Relaxed structures from a DFT study of a free-standing (-111) film of 6 cation layers cut from monoclinic (P21/c) HfO2; bare, doped with 2 Dy for Hf and 1 O vacancy per 44 Å² cell

They can include metastable forms, forms that only their symmetry keeps from distorting, and reference structures, such as a clean host or a free molecule. Many lattices were held, and may come from another functional. Learned potentials proposed many of the starting structures, and made any amorphous part.

A film (2 Dy, 22 Hf and 47 O atoms), relaxed in r2SCAN+rVV10:
71
Lattice="6.6928 0 0 3.2212 6.5086 0 0 0 31.9" pbc="T T F"
O 8.477 4.324 7.005
O 5.519 3.476 7.445
O 0.294 0.133 7.558
O 3.377 2.307 7.916
Hf 3.539 4.418 7.895
Hf 5.363 1.532 8.163
O 7.219 6.454 8.176
Hf 7.124 4.401 8.436
Hf 2.073 0.823 8.452
O 7.313 2.264 8.943
O 5.131 5.351 9.156
O 2.355 4.506 9.498
O 5.117 1.831 10.122
O 2.357 1.104 10.502
O 6.865 4.19 10.733
Hf 7.071 2.026 11.044
O 3.412 6.491 11.171
Hf 5.355 5.563 11.278
Hf 8.808 4.933 11.477
O 4.059 4.028 11.621
Hf 3.847 2.009 11.749
O 7.31 6.346 12.039
O 1.889 2.906 12.254
O 5.774 2.125 12.615
O 5.144 6.019 13.29
O 9.046 5.205 13.66
O 3.617 1.788 13.879
Hf 7.07 6.11 14.183
O 6.874 4.083 14.293
Hf 2.12 3.204 14.441
Hf 5.586 2.526 14.612
O 0.829 1.646 14.748
Hf 3.856 6.127 14.868
O 4.094 3.942 15.172
O 5.353 0.525 15.392
O 5.79 6.221 15.776
O 1.918 3.629 16.42
O 5.829 2.815 16.796
O 3.619 5.907 17.015
Hf 3.868 3.726 17.304
O 3.661 1.696 17.447
Hf 5.597 0.806 17.582
Hf 2.366 0.141 17.769
O 7.526 5.762 17.903
Hf 7.317 3.733 18.008
O 0.87 1.551 18.324
O 5.351 4.644 18.542
O 2.57 3.831 18.869
O 5.406 1.2 19.58
O 2.601 0.431 19.974
O 7.089 3.512 20.149
Hf 7.306 1.331 20.488
O 3.68 5.809 20.64
Hf 2.379 4.238 20.836
Hf 5.598 4.93 20.76
O 4.299 3.359 20.984
Hf 4.125 1.35 21.173
O 7.593 5.669 21.391
O 2.104 2.257 21.709
O 6.062 1.484 22.098
O 5.503 5.158 22.822
O 2.56 4.486 22.952
O 3.779 1.033 23.237
Hf 7.482 5.423 23.481
Hf 2.331 2.454 23.833
Dy 5.734 1.884 24.245
O 7.251 3.576 24.308
Dy 3.961 5.354 24.382
O 1.217 1.005 24.597
O 3.912 3.165 24.895
O 8.678 6.262 24.855

A bulk crystal (Dy2O3), relaxed in r2SCAN+rVV10 with the lattice free:
{"group": "Ia-3", "cell": {"a": 10.574}, "sites": [["Dy", "8b", 0.25, 0.25, 0.25], ["Dy", "24d", 0, 0.25, 0.4678], ["O", "48e", 0.1087, 0.1515, 0.6206]]}

A film (2 Dy, 22 Hf and 47 O atoms), relaxed in r2SCAN+rVV10:
71
Lattice="6.6928 0 0 3.2212 6.5086 0 0 0 31.9" pbc="T T F"
O 8.471 4.352 6.995
O 5.509 3.517 7.438
O 0.286 0.187 7.551
Hf 3.528 4.472 7.891
O 3.369 2.375 7.979
O 7.193 6.505 8.109
Hf 5.353 1.578 8.161
Hf 7.114 4.455 8.422
Hf 2.063 0.869 8.453
O 7.304 2.314 8.951
O 5.123 5.399 9.15
O 2.326 4.626 9.48
O 5.118 1.812 10.128
O 2.348 1.126 10.508
O 6.858 4.229 10.727
Hf 7.058 2.06 11.049
O 0.192 0.027 11.248
Hf 5.347 5.591 11.284
O 4.03 4.05 11.539
Hf 8.8 4.964 11.473
Hf 3.845 2.041 11.748
O 7.307 6.372 12.063
O 1.88 2.939 12.252
O 5.752 2.247 12.608
O 5.158 5.903 13.313
O 9.034 5.188 13.675
O 3.62 1.789 13.87
Hf 7.065 6.107 14.197
Hf 2.117 3.184 14.439
O 6.89 4.097 14.482
O 7.484 1.615 14.595
Hf 5.583 2.507 14.642
Hf 3.85 6.12 14.877
O 4.088 3.926 15.213
O 5.345 0.51 15.436
O 5.764 6.41 15.755
O 1.97 3.291 16.454
O 5.804 2.698 16.834
O 3.628 5.852 17.001
Hf 3.848 3.638 17.348
Hf 5.618 0.683 17.682
O 7.467 5.665 17.719
Hf 2.351 0.107 17.77
O 3.761 1.642 17.895
Hf 7.348 3.644 18.004
O 0.808 1.498 18.403
O 5.343 4.613 18.52
O 2.538 3.945 18.827
O 5.682 0.322 19.825
O 2.409 0.262 19.916
O 7.035 3.403 20.098
Hf 0.678 1.298 20.633
Hf 5.581 4.806 20.636
O 4.25 3.436 20.933
Dy 2.293 4.501 20.937
Dy 4.053 1.272 21.19
O 2.081 2.288 21.784
O 7.056 5.456 21.873
O 4.187 5.951 21.862
O 6.044 1.716 22.155
O 2.411 4.542 23.168
O 3.847 1.09 23.428
Hf 2.374 2.57 23.781
Hf 7.355 5.519 23.941
Hf 3.972 5.631 23.999
Hf 5.767 1.965 24.105
O 1.041 1.12 24.241
O 7.175 3.471 24.314
O 4.195 3.361 24.505
O 5.693 5.577 24.905
O 8.909 6.465 24.879

A film (2 Dy, 22 Hf and 47 O atoms), relaxed in r2SCAN+rVV10:
71
Lattice="6.6928 0 0 3.2212 6.5086 0 0 0 31.9" pbc="T T F"
O 8.48 4.369 6.985
O 5.52 3.53 7.427
O 0.296 0.197 7.539
O 3.379 2.379 7.946
Hf 3.539 4.481 7.879
O 3.988 0.006 8.119
Hf 5.364 1.59 8.148
Hf 2.074 0.879 8.44
Hf 7.125 4.463 8.413
O 7.315 2.324 8.936
O 5.132 5.409 9.138
O 2.342 4.615 9.472
O 5.126 1.843 10.113
O 2.359 1.145 10.494
O 6.868 4.244 10.715
Hf 7.069 2.076 11.034
O 0.199 0.041 11.214
Hf 5.358 5.609 11.27
O 4.044 4.07 11.549
Hf 8.81 4.981 11.461
Hf 3.854 2.058 11.735
O 7.316 6.39 12.046
O 1.89 2.956 12.238
O 5.765 2.245 12.597
O 5.163 5.952 13.293
O 9.043 5.217 13.659
O 3.627 1.811 13.857
Hf 7.072 6.134 14.183
Hf 2.128 3.212 14.419
O 6.897 4.121 14.436
O 7.5 1.647 14.608
Hf 5.595 2.535 14.623
Hf 3.854 6.149 14.864
O 4.103 3.952 15.182
O 5.354 0.544 15.417
O 5.766 6.403 15.741
O 1.981 3.37 16.433
O 5.819 2.756 16.83
O 3.626 5.865 16.983
Hf 3.872 3.679 17.314
Hf 2.366 0.127 17.749
Hf 5.599 0.718 17.659
O 3.734 1.669 17.748
O 7.479 5.674 17.664
Hf 7.387 3.674 17.99
O 0.82 1.49 18.333
O 5.345 4.648 18.545
O 2.584 3.992 18.824
O 5.454 0.459 19.809
O 2.619 0.273 19.943
O 7.136 3.496 20.11
Dy 0.686 1.282 20.61
Hf 5.648 4.783 20.619
O 4.383 3.216 20.795
Dy 2.376 4.4 20.953
Hf 4.083 1.23 21.25
O 2.26 2.263 21.811
O 7.161 5.515 21.835
O 4.263 5.713 21.919
O 5.906 1.556 22.232
O 2.395 4.471 23.218
O 3.789 1.01 23.401
Hf 2.348 2.501 23.814
Hf 7.342 5.457 23.921
Hf 3.962 5.556 24.028
Hf 5.716 1.882 24.159
O 7.113 3.396 24.232
O 1.008 1.045 24.262
O 4.145 3.248 24.587
O 5.687 5.49 24.915
O 8.86 6.395 24.91

A film (2 Dy, 22 Hf and 47 O atoms), relaxed in r2SCAN+rVV10:
71
Lattice="6.6928 0 0 3.2212 6.5086 0 0 0 31.8" pbc="T T F"
O 8.513 4.363 6.984
O 5.549 3.534 7.431
O 0.325 0.208 7.542
Hf 3.567 4.494 7.884
O 3.409 2.4 7.992
O 4.004 0.016 8.076
Hf 5.391 1.595 8.153
Hf 2.103 0.887 8.444
Hf 7.154 4.476 8.41
O 7.345 2.333 8.947
O 5.164 5.418 9.141
O 2.359 4.675 9.466
O 5.162 1.8 10.122
O 2.388 1.132 10.5
O 6.9 4.245 10.714
Hf 7.097 2.072 11.042
O 0.238 0.044 11.281
Hf 5.388 5.6 11.275
O 4.063 4.059 11.494
Hf 8.84 4.973 11.468
Hf 3.882 2.055 11.739
O 7.346 6.381 12.071
O 1.92 2.951 12.243
O 5.784 2.303 12.589
O 5.209 5.849 13.316
O 9.073 5.17 13.672
O 3.663 1.794 13.855
Hf 7.106 6.102 14.201
O 0.819 1.609 14.53
Hf 2.158 3.174 14.452
Hf 5.62 2.51 14.624
O 6.939 4.102 14.556
Hf 3.899 6.117 14.86
O 4.126 3.92 15.231
O 5.399 0.51 15.399
O 5.792 6.497 15.741
O 2.032 3.183 16.47
O 5.788 2.635 16.824
O 3.684 5.811 16.984
Hf 3.894 3.624 17.375
O 7.505 5.651 17.548
Hf 5.684 0.65 17.63
Hf 2.388 0.052 17.773
Hf 7.366 3.634 17.994
O 3.829 1.634 18.2
O 0.863 1.482 18.368
O 5.438 4.594 18.461
O 2.512 4.03 18.767
O 5.619 0.281 19.695
O 2.516 0.108 19.943
O 7.139 3.48 20.181
O 4.344 3.332 20.411
Hf 4.074 1.35 20.557
Dy 0.651 1.28 20.757
Hf 5.684 4.742 20.843
Dy 2.396 4.394 20.885
O 3.999 5.748 21.64
O 2.536 2.14 21.769
O 7.323 5.695 21.855
O 5.396 1.617 22.026
O 5.54 4.189 23.034
O 0.779 1.194 23.247
O 2.547 4.278 23.269
Hf 4.013 5.74 23.648
Hf 2.353 2.319 23.829
Hf 7.35 5.255 23.839
Hf 5.752 2.188 23.884
O 5.815 6.452 24.429
O 5.648 0.008 24.459
O 7.375 3.302 24.687
O 4.044 2.426 24.816

A film (2 Dy, 22 Hf and 47 O atoms), relaxed in r2SCAN+rVV10:
71
Lattice="6.6928 0 0 3.2212 6.5086 0 0 0 32.3" pbc="T T F"
O 8.527 4.281 6.977
O 5.54 3.489 7.415
O 0.338 0.159 7.528
Hf 3.568 4.46 7.887
O 7.195 6.487 7.954
Hf 5.39 1.544 8.126
O 3.421 2.38 8.107
Hf 7.149 4.443 8.388
Hf 2.109 0.835 8.45
O 7.339 2.292 8.922
O 5.175 5.378 9.159
O 9.023 4.749 9.436
O 5.186 1.623 10.107
O 2.38 1.074 10.515
O 6.899 4.186 10.686
Hf 7.088 2.014 11.013
Hf 5.377 5.516 11.32
O 4.025 3.973 11.415
Hf 8.825 4.957 11.447
O 3.499 6.496 11.366
Hf 3.924 1.968 11.726
O 7.279 6.296 12.099
O 1.9 2.929 12.236
O 5.801 2.275 12.533
O 5.222 5.483 13.443
O 9.057 5.16 13.599
O 3.601 1.69 13.816
Hf 2.132 3.105 14.278
Hf 7.105 6.04 14.288
O 0.901 1.549 14.673
Dy 5.563 2.602 14.709
Hf 3.825 6.06 14.944
O 7.231 4.114 15.052
O 5.361 0.444 15.466
O 3.645 3.863 15.479
O 5.727 6.207 15.833
O 5.704 2.768 16.958
O 3.585 5.881 17.091
O 3.494 1.779 17.473
Hf 3.953 3.772 17.559
Hf 5.558 0.809 17.665
Hf 2.34 0.175 17.842
O 7.479 5.861 17.949
Dy 7.266 3.739 18.134
O 0.818 1.475 18.434
O 5.318 4.716 18.715
O 2.599 3.874 18.992
O 5.353 1.275 19.668
O 2.577 0.462 20.057
O 7.076 3.524 20.347
Hf 7.299 1.347 20.563
O 3.616 5.847 20.719
Hf 5.576 4.953 20.872
Hf 2.328 4.303 21.049
O 4.271 3.389 21.155
Hf 4.082 1.341 21.267
O 7.516 5.699 21.591
O 2.113 2.246 21.816
O 6.032 1.52 22.191
O 5.326 5.381 22.836
O 2.548 4.52 23.159
O 3.842 1.1 23.383
Hf 2.386 2.536 23.863
Hf 7.251 5.476 23.891
Hf 5.789 1.83 24.149
O 7.149 3.419 24.124
O 1.081 1.06 24.415
Hf 4.141 5.453 24.437
O 4.164 3.236 24.758
O 8.857 6.392 24.88
O 5.898 5.547 25.323

A film (2 Dy, 22 Hf and 47 O atoms), relaxed in r2SCAN+rVV10:
71
Lattice="6.6928 0 0 3.2212 6.5086 0 0 0 32.2" pbc="T T F"
O 8.573 4.231 6.999
O 5.566 3.468 7.404
O 0.376 0.145 7.507
Hf 3.603 4.446 7.919
O 7.208 6.483 7.87
Hf 5.434 1.52 8.109
O 3.467 2.391 8.232
Hf 2.142 0.819 8.423
Hf 7.177 4.432 8.384
O 7.379 2.282 8.918
O 5.22 5.362 9.141
O 9.027 4.863 9.443
O 5.264 1.523 10.082
O 2.358 0.997 10.485
O 6.939 4.14 10.682
Hf 7.133 1.966 11.037
O 4.039 3.971 11.292
Hf 5.438 5.475 11.316
Hf 8.832 4.897 11.461
Hf 3.927 1.976 11.62
O 3.572 6.45 11.701
O 7.344 6.363 12
O 1.971 2.884 12.192
O 5.779 2.275 12.463
O 5.54 5.141 13.382
O 3.644 1.715 13.745
O 8.673 4.951 13.716
Hf 7.119 6.243 14.198
Hf 2.271 3.075 14.467
O 0.912 1.699 14.583
Dy 5.617 2.629 14.609
Dy 3.851 6.045 14.775
O 3.973 3.857 15.295
O 5.343 0.549 15.404
O 5.881 6.144 15.762
O 8.425 3.665 16.355
O 5.767 2.839 16.905
O 3.606 5.912 17.055
O 3.58 1.706 17.392
Hf 3.8 3.747 17.386
Hf 5.562 0.816 17.572
Hf 2.323 0.148 17.765
Hf 7.262 3.758 18.043
O 7.485 5.789 17.962
O 0.829 1.565 18.327
O 5.302 4.663 18.571
O 2.498 3.812 18.921
O 5.347 1.254 19.577
O 2.542 0.453 19.941
O 7.032 3.521 20.189
Hf 7.273 1.348 20.45
O 3.584 5.836 20.572
Hf 5.534 4.938 20.737
Hf 2.291 4.304 20.938
O 4.237 3.381 21.046
Hf 4.055 1.335 21.153
O 7.475 5.683 21.476
O 2.074 2.248 21.702
O 6.004 1.515 22.08
O 5.284 5.384 22.708
O 2.515 4.519 23.049
O 3.808 1.098 23.261
Hf 2.352 2.534 23.75
Hf 7.214 5.472 23.769
Hf 5.753 1.829 24.037
O 7.114 3.416 24.002
O 1.047 1.06 24.307
Hf 4.106 5.453 24.314
O 4.131 3.23 24.643
O 8.819 6.392 24.761
O 5.863 5.541 25.201

A film (2 Dy, 22 Hf and 47 O atoms), relaxed in r2SCAN+rVV10:
71
Lattice="6.6928 0 0 3.2212 6.5086 0 0 0 32.5" pbc="T T F"
O 8.546 4.362 7.008
O 5.565 3.557 7.447
O 0.358 0.225 7.566
Hf 3.591 4.524 7.915
O 4.008 0.042 8.024
O 3.44 2.439 8.101
Hf 5.414 1.613 8.16
Hf 7.174 4.505 8.424
Hf 2.131 0.903 8.485
O 7.362 2.358 8.954
O 5.196 5.441 9.189
O 2.363 4.768 9.476
O 5.201 1.735 10.139
O 2.406 1.152 10.546
O 6.918 4.253 10.726
Hf 7.107 2.087 11.048
O 0.288 0.055 11.338
Hf 5.4 5.597 11.342
O 4.062 4.049 11.496
Hf 8.852 5.027 11.48
Hf 3.952 2.037 11.769
O 7.308 6.365 12.113
O 1.93 2.992 12.262
O 5.834 2.309 12.597
O 5.217 5.674 13.455
O 9.079 5.262 13.633
O 3.619 1.738 13.853
Hf 2.14 3.169 14.292
Hf 7.116 6.108 14.302
O 0.943 1.603 14.781
Dy 5.584 2.62 14.782
O 7.174 4.158 14.91
Hf 3.853 6.107 14.993
O 3.679 3.907 15.45
O 5.367 0.471 15.557
O 5.754 6.207 15.903
O 5.876 2.78 17.113
O 3.635 5.985 17.182
O 3.612 1.598 17.609
Dy 3.86 3.745 17.649
Hf 5.558 0.76 17.735
Hf 2.356 0.106 17.904
O 7.518 5.612 17.92
Hf 7.13 3.691 18.468
O 0.853 1.534 18.591
O 5.368 4.701 18.9
O 2.349 3.809 19.18
O 5.343 1.102 19.79
O 2.541 0.386 20.212
O 6.942 3.419 20.509
Hf 7.273 1.241 20.69
O 3.57 5.754 20.89
Hf 5.501 4.897 21.048
O 4.208 3.297 21.241
Hf 2.267 4.212 21.208
Hf 4.057 1.255 21.388
O 7.457 5.593 21.743
O 2.055 2.176 21.961
O 5.989 1.442 22.325
O 5.268 5.281 23.015
O 2.503 4.433 23.329
O 3.794 1.009 23.507
Hf 2.338 2.442 24.008
Hf 7.197 5.387 24.055
Hf 5.74 1.741 24.286
O 7.1 3.329 24.277
O 1.031 0.965 24.556
Hf 4.085 5.362 24.612
O 4.118 3.133 24.908
O 8.801 6.312 25.038
O 5.849 5.46 25.492
